Relaxed structures: Cmcm SrSn(111) on Fm-3m ZrN(100)

2 cells of SrSn(111) on 8 of ZrN(100), with [1-10] along [011]; the film is strained by +2.0% and −3.1% in the plane and +0.5% along its normal. The learned potential PET-MAD placed the film on the substrate, for up to three pairs of terminations. DFT then relaxed up to 6 Å on each side of the interface, with the rest of the substrate held and the rest of the film rigid, and the same atoms of each slab alone.

The interface (48 N, 16 Sn, 16 Sr and 48 Zr atoms), relaxed in r2SCAN+rVV10:
128
Lattice="-6.4773 0 0 -3.2387 -12.9546 0 0 0 38.4" pbc="T T F"
N -6.473 -9.715 6.743
N -3.234 -9.715 6.743
N -6.473 -6.476 6.743
N -3.234 -6.476 6.743
N -6.473 -3.238 6.743
N -3.234 -3.238 6.743
N -6.473 0.001 6.743
N -3.234 0.001 6.743
Zr -8.095 -11.335 6.946
Zr -4.856 -11.335 6.946
Zr -8.095 -8.096 6.946
Zr -4.856 -8.096 6.946
Zr -4.856 -4.857 6.946
Zr -1.618 -4.857 6.946
Zr -4.856 -1.619 6.946
Zr -1.618 -1.619 6.946
N -8.095 -11.336 9.098
N -4.856 -11.336 9.098
Zr -6.478 -9.717 9.131
Zr -3.239 -9.717 9.131
N -8.095 -8.097 9.098
N -4.856 -8.097 9.098
Zr -6.478 -6.478 9.131
Zr -3.239 -6.478 9.131
N -4.856 -4.859 9.098
N -1.617 -4.859 9.098
Zr -6.478 -3.24 9.131
Zr -3.239 -3.24 9.131
N -4.856 -1.62 9.098
N -1.617 -1.62 9.098
Zr -3.239 -0.001 9.131
Zr -0.001 -0.001 9.131
Zr -8.097 -11.335 11.407
Zr -4.858 -11.335 11.407
N -6.477 -9.716 11.407
N -3.239 -9.716 11.407
Zr -8.097 -8.097 11.407
Zr -4.858 -8.097 11.407
N -6.477 -6.477 11.407
N -3.239 -6.477 11.407
Zr -4.858 -4.858 11.407
Zr -1.619 -4.858 11.407
N -6.477 -3.239 11.407
N -3.239 -3.239 11.407
Zr -4.858 -1.619 11.407
Zr -1.619 -1.619 11.407
N -3.239 0 11.407
N 0 0 11.407
N -8.097 -11.335 13.697
N -4.858 -11.335 13.697
Zr -6.477 -9.716 13.697
Zr -3.239 -9.716 13.697
N -8.097 -8.097 13.697
N -4.858 -8.097 13.697
Zr -6.477 -6.477 13.697
Zr -3.239 -6.477 13.697
N -4.858 -4.858 13.697
N -1.619 -4.858 13.697
Zr -6.477 -3.239 13.697
Zr -3.239 -3.239 13.697
N -4.858 -1.619 13.697
N -1.619 -1.619 13.697
Zr -3.239 0 13.697
Zr 0 0 13.697
Zr -8.091 -11.33 15.973
Zr -4.853 -11.337 15.961
N -3.238 -9.708 16.036
Zr -8.105 -8.083 15.983
Zr -4.857 -8.088 16.001
Zr -4.867 -4.865 15.957
Zr -1.617 -4.866 15.999
N -6.481 -3.24 16.038
N -3.235 -3.236 16.046
Zr -4.871 -1.618 16.006
Zr -1.605 -1.625 15.961
N -6.475 0.001 16.028
N -3.239 -0.001 16.045
N -6.477 -9.71 16.051
N -6.483 -6.48 16.075
N -3.24 -6.475 16.059
N -4.84 -4.826 18.092
Zr -6.457 -12.946 18.23
N -8.055 -11.326 18.238
N -4.9 -11.341 18.152
Zr -3.233 -9.783 18.236
Zr -6.475 -9.691 18.235
Zr -3.245 -3.203 18.239
N -1.613 -1.613 18.213
Zr -3.237 -12.941 18.265
N -8.12 -8.102 18.268
N -4.838 -8.115 18.345
Zr -3.264 -6.426 18.27
N -1.648 -4.845 18.338
Zr -6.48 -3.292 18.26
Zr -6.484 -6.493 18.387
N -4.869 -1.611 18.404
Sn -5.18 -5.095 20.889
Sn -3.613 -11.623 21.107
Sr -3.982 -8.219 21.235
Sr -5.305 -1.697 21.222
Sr -1.947 -4.355 21.647
Sn -7.137 -7.414 21.833
Sr -7.008 -10.811 21.937
Sn -2.211 -0.849 21.873
Sn -0.619 -1.93 24.129
Sn -5.529 -8.387 24.191
Sr -5.589 -4.995 24.348
Sr -3.981 -11.451 24.401
Sr -2.254 -7.412 25.043
Sr -3.851 -0.933 25.058
Sn -2.4 -4.007 25.214
Sn -7.28 -10.465 25.3
Sn -5.631 -11.551 27.423
Sn -7.251 -5.073 27.423
Sr -5.736 -8.136 27.616
Sr -0.878 -1.659 27.616
Sr -8.9 -10.589 28.317
Sr -4.042 -4.112 28.317
Sn -2.512 -7.162 28.529
Sn -4.131 -0.685 28.529
Sn -7.415 -8.267 30.746
Sn -2.557 -1.789 30.746
Sr -5.861 -11.274 30.895
Sr -7.48 -4.797 30.895
Sr -4.127 -7.343 31.585
Sr -5.746 -0.865 31.585
Sn -2.653 -10.412 31.707
Sn -4.272 -3.935 31.707

The strained slab of Cmcm SrSn(111) alone (16 Sn and 16 Sr atoms), relaxed in r2SCAN+rVV10:
32
Lattice="-6.4773 0 0 -3.2387 -12.9546 0 0 0 24" pbc="T T F"
Sn -3.767 -11.569 6.646
Sn -5.386 -5.092 6.646
Sr -3.9 -8.171 6.717
Sr -5.519 -1.694 6.717
Sr -7.015 -10.725 7.433
Sr -2.157 -4.248 7.433
Sn -7.096 -7.244 7.637
Sn -2.238 -0.767 7.637
Sn -5.509 -8.378 9.819
Sn -0.65 -1.9 9.819
Sr -3.991 -11.429 10.02
Sr -5.61 -4.952 10.02
Sr -2.271 -7.394 10.71
Sr -3.89 -0.917 10.71
Sn -7.265 -10.452 10.93
Sn -2.407 -3.974 10.93
Sn -5.634 -11.56 13.08
Sn -7.253 -5.083 13.08
Sr -5.738 -8.146 13.273
Sr -0.88 -1.668 13.273
Sr -8.902 -10.598 13.973
Sr -4.045 -4.121 13.973
Sn -2.514 -7.171 14.186
Sn -4.133 -0.694 14.186
Sn -7.417 -8.276 16.403
Sn -2.559 -1.799 16.403
Sr -5.863 -11.284 16.552
Sr -7.482 -4.806 16.552
Sr -4.129 -7.352 17.242
Sr -5.749 -0.875 17.242
Sn -2.655 -10.422 17.364
Sn -4.274 -3.945 17.364
